Relaxed structures from a DFT study of interstitial O near the interface of amorphous HfO2 on amorphous InGaZn4O7

They can include metastable forms and reference structures, such as a clean host or a free molecule. Learned potentials proposed many of the starting structures, and made any amorphous part.

A periodic cell (Ga11Hf40In11O158Zn44), relaxed in r2SCAN:
264
Lattice="11 0 0 0 11 0 0 0 26.5684" pbc="T T T"
O 4.389 8.607 0.13
O 2.946 6.463 0.647
O 10.948 7.114 0.564
In 1.456 2.527 0.833
O 6.764 8.954 0.906
O 9.698 9.488 0.889
Zn 0.12 10.794 1.03
Zn 7.325 7.093 1.101
O 6.156 5.541 1.314
Zn 5.883 1.782 1.435
Zn 2.837 8.357 1.422
O 1.854 9.969 1.368
O 1.274 4.483 1.466
O 5.16 10.964 1.523
In 7.966 10.5 1.591
O 10.834 1.573 2.006
Zn 4.404 5.999 1.963
Zn 3.303 0.046 2.116
Zn 10.139 7.914 2.18
O 7.774 1.434 2.304
O 2.601 1.843 2.455
Zn 5.508 9.115 2.476
O 5.375 3.232 2.581
Ga 9.274 2.359 2.749
O 8.877 4.123 2.651
Zn 6.901 4.353 2.684
O 8.395 7.243 2.78
O 4.197 7.791 2.862
Zn 1.441 5.166 3.215
O 3.424 5.397 3.586
O 7.003 9.937 3.568
Zn 0.956 1.819 3.696
In 3.703 3.193 3.724
O 0.074 6.488 3.658
O 10.213 9.156 3.914
O 3.924 10.574 3.991
In 9.013 5.693 4.11
Zn 5.73 0.189 4.378
O 1.683 3.501 4.422
Zn 8.158 8.665 4.43
O 9.914 1.87 4.489
O 2.137 8.353 4.533
O 7.069 4.86 4.611
Ga 3.557 7.03 4.58
Zn 10.078 10.936 4.681
Ga 0.362 7.938 4.772
O 4.994 2.03 5.012
O 1.208 0.277 5.065
Ga 2.683 10.021 5.156
Zn 6.333 3.333 5.441
O 8.224 7.186 5.661
O 4.981 7.349 5.711
Zn 0.99 4.654 5.888
O 9.993 4.94 5.865
Zn 9.495 3.038 6.078
Zn 6.482 6.129 6.066
O 8.817 10.413 6.065
O 2.304 6.087 6.156
O 5.928 10.796 6.384
Ga 1.127 1.312 6.625
O 0.044 7.94 6.582
Zn 4.621 1.283 6.744
O 7.708 2.401 6.72
O 5.321 4.48 6.826
Zn 5.254 8.932 6.807
Ga 7.599 0.485 6.928
O 0.384 2.95 6.89
O 3.199 9.456 6.881
Zn 3.696 5.344 7.319
In 9.402 6.555 7.315
Zn 10.084 9.566 7.299
O 2.804 1.087 7.361
Zn 1.955 7.674 7.513
O 0.072 0.246 7.707
O 7.569 5.531 7.984
In 6.529 3.658 8.401
O 6.208 8.312 8.414
O 5.179 2.019 8.471
Ga 2.614 10.44 8.485
O 7.625 0.256 8.74
Zn 0.548 3.863 8.662
O 2.517 4.087 8.745
O 10.652 5.583 8.723
O 3.452 6.85 8.665
O 9.258 8.401 8.683
O 1.446 9.046 8.907
Zn 3.265 2.337 9.16
Ga 0.208 0.929 9.431
Zn 5.687 0.567 9.618
In 6.668 6.473 9.626
Zn 4.486 8.29 9.609
O 4.151 10.238 9.616
O 2.011 0.801 9.798
O 10.616 2.596 9.798
In 7.566 9.359 9.829
O 5.276 4.897 10.001
In 10.76 8.932 10.164
In 3.173 5.418 10.255
Zn 8.247 1.355 10.426
O 7.332 3.127 10.393
O 10.043 10.908 10.361
Ga 10.212 5.897 10.454
O 8.373 6.105 10.884
O 6.074 8.031 10.933
O 4.038 2.14 11.008
O 6.846 0.049 11.102
O 0.33 7.187 11.106
O 3.352 7.298 11.311
Zn 5.542 3.393 11.361
In 3.344 0.04 11.548
O 8.884 8.911 11.472
Zn 8.388 4.246 11.639
O 10.408 4.558 11.715
Zn 10.757 2.638 11.761
O 2.316 4.658 12.026
O 1.554 10.012 11.979
Zn 1.784 8.15 12.123
O 9.078 1.61 12.303
Zn 9.462 10.635 12.251
Zn 2.735 2.724 12.39
O 4.086 6.789 12.495
Zn 8.402 7.391 12.54
O 4.75 9.831 12.643
Ga 5.38 8.114 12.733
O 1.016 1.911 12.985
Zn 6.429 10.876 12.983
Zn 0.546 5.503 13.052
O 5.195 4.017 13.187
O 3.738 1.029 13.465
O 6.705 7.078 13.504
O 8.215 4.131 13.571
Zn 3.499 5.125 13.624
O 1.467 7.164 13.719
Zn 1.058 10.94 13.726
O 6.583 1.664 13.841
Ga 8.318 2.303 13.898
O 9.643 6.663 13.87
O 10.238 9.978 13.881
Zn 6.52 5.128 13.977
O 7.216 9.64 14.296
O 2.966 3.281 14.388
Zn 10.793 8.139 14.374
O 10.966 4.311 14.639
Zn 4.12 10.342 14.628
Hf 4.833 2.293 14.685
O 4.639 8.29 14.777
O 2.236 9.769 14.88
Hf 1.163 2.741 14.997
O 9.373 1.541 15.199
Hf 9.312 5.277 15.356
Hf 2.659 7.762 15.366
Hf 8.801 10.336 15.395
O 3.146 5.803 15.461
O 1.036 0.894 15.61
O 7.301 5.893 15.647
Hf 6.587 7.857 15.603
O 4.808 0.723 16.03
O 5.118 3.808 16.057
O 0.724 7.909 16.143
O 8.55 8.349 16.117
O 8.238 3.76 16.23
O 7.59 0.47 16.571
O 10.339 9.988 16.62
O 1.868 3.35 16.824
Hf 1.386 10.297 16.871
O 5.419 6.591 17.035
Hf 3.412 4.68 17.142
O 9.853 6.027 17.134
O 5.97 9.119 17.085
Hf 8.772 2.082 17.238
O 2.965 8.787 17.157
Hf 6.631 4.715 17.39
Hf 10.203 8.024 17.492
Hf 5.88 0.093 17.683
O 1.996 0.721 18.095
O 10.276 3.517 18.08
Hf 4.502 7.944 18.201
O 10.189 1.022 18.302
O 7.27 2.865 18.337
O 3.012 6.256 18.368
Hf 0.94 2.316 18.524
O 4.912 4.288 18.517
O 0.452 9.366 18.636
O 7.709 5.825 18.745
O 8.826 8.666 18.929
O 7.505 0.289 19.037
O 4.716 9.912 18.967
O 5.117 1.51 19.228
O 2.33 3.815 19.239
Hf 9.592 5.125 19.192
O 0.278 6.818 19.297
Hf 9.367 10.619 19.584
O 5.652 7.437 19.846
Hf 4.205 3.242 20.097
Hf 1.849 5.679 20.109
Hf 7.22 2 20.336
Hf 7.686 7.701 20.293
O 8.664 3.647 20.391
Hf 1.098 8.798 20.407
O 0.645 2 20.52
O 2.412 10.329 20.611
Hf 4.373 10.985 20.574
O 2.747 7.572 20.673
O 10.957 4.676 20.751
O 8.998 1.135 20.858
O 8.986 6.405 20.949
O 5.911 3.431 21.119
O 10.884 10.348 21.057
O 3.353 1.683 21.201
O 3.581 4.998 21.22
O 8.359 9.522 21.292
O 6.178 0.525 21.447
Hf 10.031 2.753 21.572
Hf 4.706 7.37 21.685
Hf 1.596 0.744 21.868
O 4.731 9.441 21.891
O 10.965 7.971 22.067
O 6.73 7.977 22.165
O 1.409 5.917 22.332
Hf 10.215 5.899 22.488
O 7.854 2.532 22.678
O 5.758 5.883 22.661
Hf 6.614 10.029 22.714
O 1.717 3.197 22.922
Hf 9.915 9.867 22.868
O 10.836 1.145 22.956
Hf 6.544 4.064 22.989
O 1.592 9.719 23.035
Hf 2.931 4.631 23.148
O 10.305 3.939 23.216
O 3.59 7.316 23.381
O 8.283 5.478 23.456
Hf 1.557 7.696 23.464
O 4.622 3.47 23.633
O 8.297 10.88 23.566
O 2.371 0.969 23.809
O 8.856 8.254 23.784
Hf 7.116 7.072 24.1
O 5.727 0.589 24.237
Hf 0.526 2.459 24.495
O 10.968 6.717 24.491
O 6.072 8.887 24.505
Hf 7.756 1.497 24.657
O 2.46 5.672 24.844
O 10.76 9.698 24.784
Hf 4.064 1.87 24.858
Zn 9.133 4.138 24.911
O 7.178 3.567 24.986
Hf 1.835 10.416 25.046
O 9.539 2.092 25.121
O 5.606 6.106 25.262
O 2.131 8.39 25.297
Hf 3.917 7.147 25.472
O 2.394 2.925 25.564
O 10.982 4.104 25.744
Hf 9.85 8.097 25.654
O 3.669 0.021 25.78
O 8.19 6.996 25.917
O 0.81 0.899 26.053
Hf 5.562 10.175 26.057
O 7.285 0.375 26.317
Zn 5.899 4.388 26.271
O 5.098 2.595 26.388
Hf 1.087 5.651 26.393

A periodic cell (Ga11Hf40In11O158Zn44), relaxed in r2SCAN:
264
Lattice="11 0 0 0 11 0 0 0 26.5684" pbc="T T T"
O 4.384 8.613 0.146
O 10.947 7.106 0.547
O 2.948 6.47 0.665
In 1.457 2.5 0.849
O 6.774 8.963 0.912
O 9.714 9.485 0.872
Zn 7.335 7.101 1.102
Zn 0.157 10.768 1.06
O 6.177 5.543 1.315
Zn 5.904 1.783 1.419
O 1.285 4.464 1.476
Zn 2.856 8.354 1.46
O 1.858 9.951 1.509
O 5.169 10.969 1.527
In 7.99 10.505 1.581
O 10.851 1.556 2.034
Zn 4.428 6.01 1.965
Zn 3.328 0.047 2.157
Zn 10.163 7.914 2.166
O 7.792 1.425 2.331
O 2.622 1.844 2.472
Zn 5.535 9.131 2.498
O 5.399 3.241 2.558
O 8.905 4.109 2.664
Zn 6.929 4.356 2.687
Ga 9.295 2.344 2.784
O 8.423 7.239 2.771
O 4.242 7.791 2.877
Zn 1.471 5.167 3.216
O 3.451 5.408 3.6
O 0.114 6.506 3.63
O 7.05 9.94 3.583
Zn 0.984 1.818 3.715
In 3.736 3.208 3.713
O 10.239 9.174 3.91
O 4.001 10.585 4.018
In 9.057 5.692 4.108
Zn 5.81 0.23 4.377
O 1.722 3.508 4.435
Zn 8.201 8.644 4.411
O 9.945 1.864 4.528
O 2.192 8.349 4.546
O 7.107 4.864 4.617
Ga 3.618 7.03 4.603
Ga 0.404 7.957 4.741
Zn 10.105 10.927 4.747
O 5.053 2.055 4.992
O 1.258 0.28 5.084
Ga 2.736 10.022 5.154
Zn 6.377 3.354 5.462
O 8.288 7.181 5.648
O 5.065 7.381 5.69
O 10.06 4.95 5.848
Zn 1.06 4.684 5.907
Zn 9.564 3.062 6.111
Zn 6.537 6.141 6.084
O 2.402 6.088 6.232
O 8.912 10.389 6.18
O 6.016 10.861 6.411
O 0.115 7.916 6.547
Ga 1.172 1.352 6.624
Zn 4.643 1.326 6.71
Zn 5.381 8.985 6.708
O 7.779 2.402 6.772
O 5.345 4.507 6.84
O 0.467 3.001 6.916
O 3.303 9.475 6.863
Ga 7.7 0.489 6.989
In 9.479 6.568 7.306
O 2.844 1.116 7.365
Zn 10.295 9.552 7.384
Zn 3.71 5.292 7.474
Zn 2.006 7.662 7.518
O 0.086 0.332 7.705
O 7.624 5.529 7.93
O 6.385 8.335 8.3
O 5.184 2.064 8.437
In 6.574 3.659 8.381
Ga 2.664 10.456 8.436
Zn 0.625 3.875 8.713
O 10.679 5.555 8.715
O 9.47 8.349 8.719
O 7.636 0.24 8.842
O 3.488 6.903 8.819
O 1.426 9.111 8.773
O 2.585 4.165 8.867
Zn 3.297 2.379 9.193
Zn 5.696 0.477 9.377
Zn 4.674 8.331 9.389
Ga 0.252 0.919 9.454
O 4.201 10.219 9.546
In 6.747 6.399 9.601
In 7.814 9.229 9.739
O 2.063 0.769 9.807
O 10.665 2.588 9.816
O 5.31 4.887 10.005
O 7.398 3.216 10.346
Zn 8.286 1.457 10.401
In 3.255 5.527 10.44
In 0.032 8.948 10.36
O 10.112 10.862 10.375
Ga 10.323 5.937 10.454
O 6.094 7.975 10.798
O 8.459 6.119 10.854
O 4.005 2.165 11.035
O 0.665 7.074 11.01
O 6.351 0.725 11.207
Zn 5.583 3.33 11.337
O 7.33 10.577 11.436
In 3.404 0.019 11.511
O 9.079 8.755 11.46
Zn 8.449 4.281 11.639
O 10.445 4.574 11.717
Zn 10.782 2.646 11.78
O 1.637 9.806 11.897
O 2.282 4.627 12.092
O 3.755 6.88 12.09
Zn 2.134 7.974 12.19
Zn 9.327 10.619 12.213
O 9.075 1.674 12.264
Zn 2.723 2.701 12.395
Zn 8.338 7.355 12.54
Ga 5.224 7.941 12.502
O 4.72 9.697 12.544
O 1.028 1.819 12.97
Zn 0.575 5.474 13.077
O 5.167 4.004 13.157
Zn 6.213 10.838 13.178
O 6.569 7.047 13.406
O 3.82 0.906 13.466
O 8.197 4.14 13.562
Zn 3.513 5.125 13.603
Zn 1.024 10.869 13.666
O 1.398 7.153 13.767
O 10.175 10.001 13.846
O 6.589 1.647 13.935
Ga 8.309 2.309 13.876
O 9.58 6.675 13.887
Zn 6.488 5.098 13.973
Zn 10.753 8.158 14.334
O 2.957 3.189 14.377
O 7.129 9.592 14.367
O 10.933 4.282 14.639
Hf 4.817 2.258 14.719
Zn 4.032 10.262 14.658
O 4.511 8.248 14.779
O 2.143 9.723 14.873
Hf 1.137 2.703 14.993
O 9.348 1.55 15.193
Hf 9.283 5.277 15.349
O 3.105 5.756 15.421
Hf 2.576 7.713 15.429
Hf 8.749 10.338 15.384
Hf 6.503 7.868 15.542
O 1.003 0.868 15.602
O 7.258 5.912 15.61
O 5.097 3.796 16.049
O 4.752 0.702 16.06
O 8.486 8.348 16.121
O 8.195 3.777 16.231
O 0.645 7.917 16.164
O 7.554 0.47 16.569
O 10.271 9.998 16.606
O 1.842 3.329 16.808
Hf 1.317 10.29 16.877
O 5.359 6.563 17.03
Hf 3.388 4.661 17.131
O 9.809 6.027 17.141
O 5.896 9.099 17.055
Hf 8.737 2.087 17.226
O 2.9 8.799 17.19
Hf 6.597 4.73 17.381
Hf 10.102 8.035 17.472
Hf 5.851 0.074 17.688
O 1.946 0.712 18.094
O 10.247 3.521 18.072
Hf 4.463 7.935 18.2
O 10.151 1.032 18.297
O 7.242 2.867 18.335
O 2.956 6.247 18.319
Hf 0.907 2.316 18.522
O 4.882 4.275 18.51
O 0.332 9.397 18.649
O 7.674 5.824 18.75
O 8.751 8.669 18.925
O 7.481 0.281 19.035
O 4.714 9.89 18.98
O 5.089 1.497 19.225
O 2.308 3.809 19.227
Hf 9.556 5.116 19.193
O 0.273 6.844 19.326
Hf 9.353 10.61 19.574
O 5.621 7.422 19.84
Hf 4.18 3.233 20.095
Hf 1.829 5.676 20.097
Hf 7.197 1.988 20.326
Hf 7.65 7.69 20.297
O 8.639 3.64 20.388
Hf 1.059 8.774 20.382
O 0.621 1.999 20.522
O 2.74 7.572 20.63
O 2.383 10.314 20.573
Hf 4.344 10.974 20.572
O 10.936 4.673 20.743
O 8.976 1.124 20.855
O 8.968 6.405 20.943
O 5.888 3.417 21.117
O 10.866 10.343 21.06
O 3.32 1.673 21.194
O 3.567 5.006 21.199
O 8.338 9.515 21.296
O 6.151 0.52 21.447
Hf 10.004 2.743 21.574
Hf 4.677 7.371 21.677
Hf 1.57 0.718 21.847
O 4.696 9.439 21.901
O 10.944 7.983 22.067
O 6.697 7.979 22.166
O 1.395 5.935 22.319
Hf 10.206 5.895 22.477
O 7.844 2.529 22.678
O 5.733 5.878 22.655
Hf 6.58 10.033 22.723
Hf 9.87 9.864 22.851
O 10.827 1.15 22.953
O 1.724 3.25 22.96
Hf 6.533 4.062 22.981
O 1.629 9.719 23.013
Hf 2.947 4.675 23.147
O 10.291 3.938 23.211
O 8.265 5.479 23.444
O 3.558 7.279 23.372
Hf 1.53 7.708 23.464
O 4.614 3.475 23.636
O 8.27 10.879 23.572
O 2.35 0.99 23.792
O 8.825 8.256 23.783
Hf 7.095 7.069 24.098
O 5.713 0.585 24.242
Hf 0.529 2.466 24.491
O 10.951 6.713 24.477
O 6.042 8.882 24.513
Hf 7.748 1.505 24.659
O 10.768 9.669 24.741
Hf 4.05 1.878 24.856
Zn 9.128 4.139 24.906
O 2.453 5.668 24.867
O 7.172 3.574 24.981
Hf 1.829 10.425 25.008
O 9.534 2.09 25.115
O 5.586 6.109 25.264
O 2.134 8.406 25.291
Hf 3.9 7.159 25.481
O 2.384 2.906 25.592
Hf 9.842 8.088 25.64
O 10.972 4.101 25.745
O 3.65 0.02 25.776
O 8.182 6.989 25.91
O 0.804 0.871 26.06
Hf 5.549 10.179 26.066
O 7.272 0.394 26.329
Zn 5.895 4.393 26.272
O 5.098 2.596 26.379
Hf 1.087 5.631 26.408

A periodic cell (Ga11Hf40In11O158Zn44), relaxed in r2SCAN:
264
Lattice="11 0 0 0 11 0 0 0 26.5684" pbc="T T T"
O 4.383 8.615 0.15
O 10.946 7.106 0.546
O 2.947 6.471 0.67
In 1.465 2.494 0.847
O 6.777 8.962 0.908
O 9.716 9.487 0.866
Zn 7.338 7.099 1.102
Zn 0.164 10.763 1.058
O 6.179 5.54 1.316
Zn 5.911 1.78 1.413
O 1.289 4.457 1.476
Zn 2.86 8.353 1.47
O 1.858 9.947 1.53
O 5.174 10.967 1.532
In 7.992 10.503 1.579
O 10.857 1.553 2.03
Zn 4.43 6.006 1.964
Zn 3.335 0.042 2.16
Zn 10.162 7.915 2.162
O 7.799 1.422 2.333
O 2.63 1.84 2.471
Zn 5.545 9.123 2.498
O 5.411 3.229 2.567
O 8.908 4.106 2.669
Zn 6.933 4.354 2.686
Ga 9.302 2.341 2.78
O 8.425 7.241 2.773
O 4.253 7.783 2.88
Zn 1.477 5.155 3.217
O 3.456 5.398 3.599
O 0.117 6.489 3.626
O 7.056 9.935 3.582
Zn 0.992 1.814 3.708
In 3.743 3.199 3.716
O 10.256 9.161 3.898
O 4.007 10.576 4.022
In 9.054 5.695 4.105
Zn 5.816 0.226 4.372
O 1.73 3.497 4.44
Zn 8.216 8.659 4.434
O 9.96 1.859 4.521
O 2.199 8.334 4.536
O 7.102 4.87 4.615
Ga 3.626 7.018 4.604
Ga 0.414 7.94 4.729
Zn 10.134 10.918 4.726
O 5.054 2.044 4.999
O 1.265 0.274 5.082
Ga 2.737 10.007 5.148
Zn 6.375 3.353 5.452
O 8.29 7.179 5.655
O 5.065 7.368 5.698
O 10.066 4.949 5.842
Zn 1.066 4.678 5.906
Zn 9.573 3.064 6.093
Zn 6.538 6.132 6.09
O 8.932 10.367 6.145
O 2.408 6.073 6.235
O 6.039 10.846 6.409
O 0.125 7.898 6.536
Ga 1.183 1.356 6.616
Zn 4.653 1.292 6.71
O 7.784 2.415 6.727
Zn 5.378 8.979 6.703
Ga 7.738 0.502 6.947
O 0.47 3.001 6.921
O 5.345 4.487 6.854
O 3.291 9.455 6.858
In 9.488 6.555 7.3
O 2.85 1.103 7.364
Zn 10.33 9.546 7.367
Zn 3.704 5.268 7.483
Zn 1.993 7.646 7.528
O 0.088 0.342 7.697
O 7.636 5.507 7.937
O 6.37 8.309 8.297
O 5.215 2.016 8.442
In 6.588 3.63 8.38
Ga 2.645 10.444 8.425
Zn 0.615 3.858 8.723
O 10.687 5.55 8.721
O 9.482 8.347 8.699
O 7.756 0.319 8.785
O 3.448 6.871 8.828
O 1.379 9.122 8.762
O 2.58 4.121 8.886
Zn 3.331 2.354 9.211
Zn 5.74 0.475 9.393
Ga 0.267 0.915 9.446
Zn 4.642 8.313 9.382
O 4.153 10.194 9.526
In 6.749 6.37 9.603
In 7.807 9.26 9.628
O 2.063 0.788 9.816
O 10.593 2.563 9.813
O 5.312 4.834 9.986
Zn 8.523 1.526 10.309
O 7.401 3.156 10.359
In 10.985 8.966 10.368
O 10.117 10.892 10.4
In 3.275 5.493 10.452
Ga 10.305 5.937 10.453
O 5.949 7.828 10.795
O 8.451 6.098 10.87
O 6.455 10.426 10.853
O 4.126 2.056 11.017
O 0.592 7.108 11.047
Zn 5.611 3.339 11.351
O 8.937 8.827 11.414
In 3.391 10.954 11.501
O 7.345 0.344 11.601
Zn 8.475 4.238 11.653
O 10.467 4.573 11.704
Zn 10.888 2.67 11.797
O 1.614 9.787 11.888
O 2.295 4.545 12.072
O 3.696 6.825 12.157
Zn 2.096 7.956 12.202
Zn 9.235 10.653 12.216
O 9.193 1.781 12.324
Zn 2.845 2.639 12.411
Zn 8.305 7.383 12.52
Ga 5.178 7.906 12.505
O 4.659 9.659 12.631
O 1.115 1.793 12.962
Zn 0.573 5.463 13.08
O 5.162 4.017 13.151
Zn 6.177 10.886 13.202
O 3.923 0.919 13.436
O 6.548 7.063 13.42
O 8.199 4.18 13.578
Zn 3.493 5.127 13.601
Zn 0.991 10.861 13.659
O 1.368 7.136 13.784
O 10.142 10.007 13.819
Ga 8.351 2.348 13.899
O 9.547 6.698 13.873
O 6.618 1.709 13.96
Zn 6.482 5.114 13.975
Zn 10.729 8.165 14.336
O 2.984 3.175 14.396
O 7.107 9.62 14.352
O 10.928 4.275 14.628
Zn 4.018 10.255 14.662
Hf 4.847 2.275 14.753
O 4.49 8.229 14.835
O 2.132 9.718 14.858
Hf 1.152 2.702 14.987
O 9.36 1.562 15.227
Hf 9.276 5.292 15.337
O 3.083 5.748 15.429
Hf 2.558 7.707 15.442
Hf 8.732 10.361 15.378
Hf 6.487 7.876 15.543
O 1.009 0.867 15.588
O 7.254 5.927 15.618
O 4.745 0.706 16.067
O 5.109 3.82 16.064
O 8.471 8.373 16.111
O 8.2 3.792 16.241
O 0.626 7.94 16.166
O 7.54 0.489 16.567
O 10.257 10.018 16.595
O 1.837 3.329 16.807
Hf 1.304 10.293 16.872
O 5.362 6.573 17.044
Hf 3.382 4.666 17.144
O 9.8 6.044 17.134
O 5.893 9.111 17.062
Hf 8.734 2.099 17.239
O 2.881 8.807 17.199
Hf 6.6 4.75 17.392
Hf 10.075 8.053 17.463
Hf 5.848 0.083 17.694
O 1.935 0.714 18.088
O 10.248 3.534 18.084
Hf 4.457 7.949 18.2
O 10.15 1.043 18.302
O 7.241 2.891 18.349
O 2.949 6.258 18.318
Hf 0.904 2.322 18.522
O 4.881 4.288 18.519
O 0.305 9.408 18.649
O 7.677 5.851 18.765
O 8.731 8.683 18.922
O 7.485 0.303 19.031
O 4.71 9.898 18.986
O 5.085 1.505 19.227
O 2.31 3.818 19.221
Hf 9.562 5.132 19.198
O 0.269 6.848 19.331
Hf 9.351 10.618 19.577
O 5.61 7.429 19.84
Hf 4.179 3.241 20.099
Hf 1.826 5.683 20.101
Hf 7.199 2.001 20.333
Hf 7.643 7.688 20.292
O 8.639 3.656 20.4
Hf 1.053 8.78 20.376
O 0.625 2.006 20.523
O 2.733 7.578 20.633
O 2.379 10.32 20.568
Hf 4.341 10.982 20.577
O 10.94 4.679 20.746
O 8.979 1.135 20.857
O 8.972 6.416 20.951
O 5.886 3.426 21.122
O 10.866 10.35 21.062
O 3.318 1.68 21.197
O 3.563 5.011 21.202
O 8.336 9.523 21.296
O 6.151 0.524 21.446
Hf 10.009 2.752 21.573
Hf 4.674 7.378 21.679
Hf 1.57 0.721 21.848
O 4.692 9.446 21.905
O 10.945 7.992 22.066
O 6.694 7.984 22.163
O 1.393 5.941 22.324
Hf 10.204 5.902 22.484
O 7.836 2.53 22.681
O 5.731 5.885 22.656
Hf 6.58 10.037 22.72
Hf 9.867 9.867 22.849
O 10.828 1.155 22.954
O 1.72 3.256 22.962
Hf 6.532 4.069 22.985
O 1.637 9.725 23.01
O 10.288 3.943 23.213
Hf 2.944 4.68 23.151
O 8.261 5.482 23.448
O 3.556 7.28 23.375
Hf 1.529 7.716 23.463
O 4.612 3.481 23.64
O 8.268 10.88 23.576
O 2.354 0.996 23.791
O 8.825 8.257 23.781
Hf 7.092 7.073 24.098
O 5.71 0.59 24.244
Hf 0.526 2.47 24.492
O 10.95 6.717 24.475
O 6.042 8.886 24.513
Hf 7.746 1.508 24.659
O 10.771 9.667 24.734
Hf 4.051 1.881 24.856
Zn 9.125 4.143 24.909
O 2.453 5.669 24.874
O 7.171 3.576 24.985
Hf 1.831 10.428 25.003
O 9.533 2.092 25.117
O 5.585 6.113 25.266
O 2.135 8.411 25.291
Hf 3.897 7.161 25.484
O 2.382 2.909 25.59
Hf 9.842 8.09 25.637
O 10.968 4.105 25.746
O 3.649 0.023 25.78
O 8.182 6.99 25.909
O 0.806 0.869 26.059
Hf 5.548 10.181 26.067
O 7.267 0.401 26.332
Zn 5.893 4.396 26.271
O 5.093 2.6 26.384
Hf 1.087 5.63 26.412
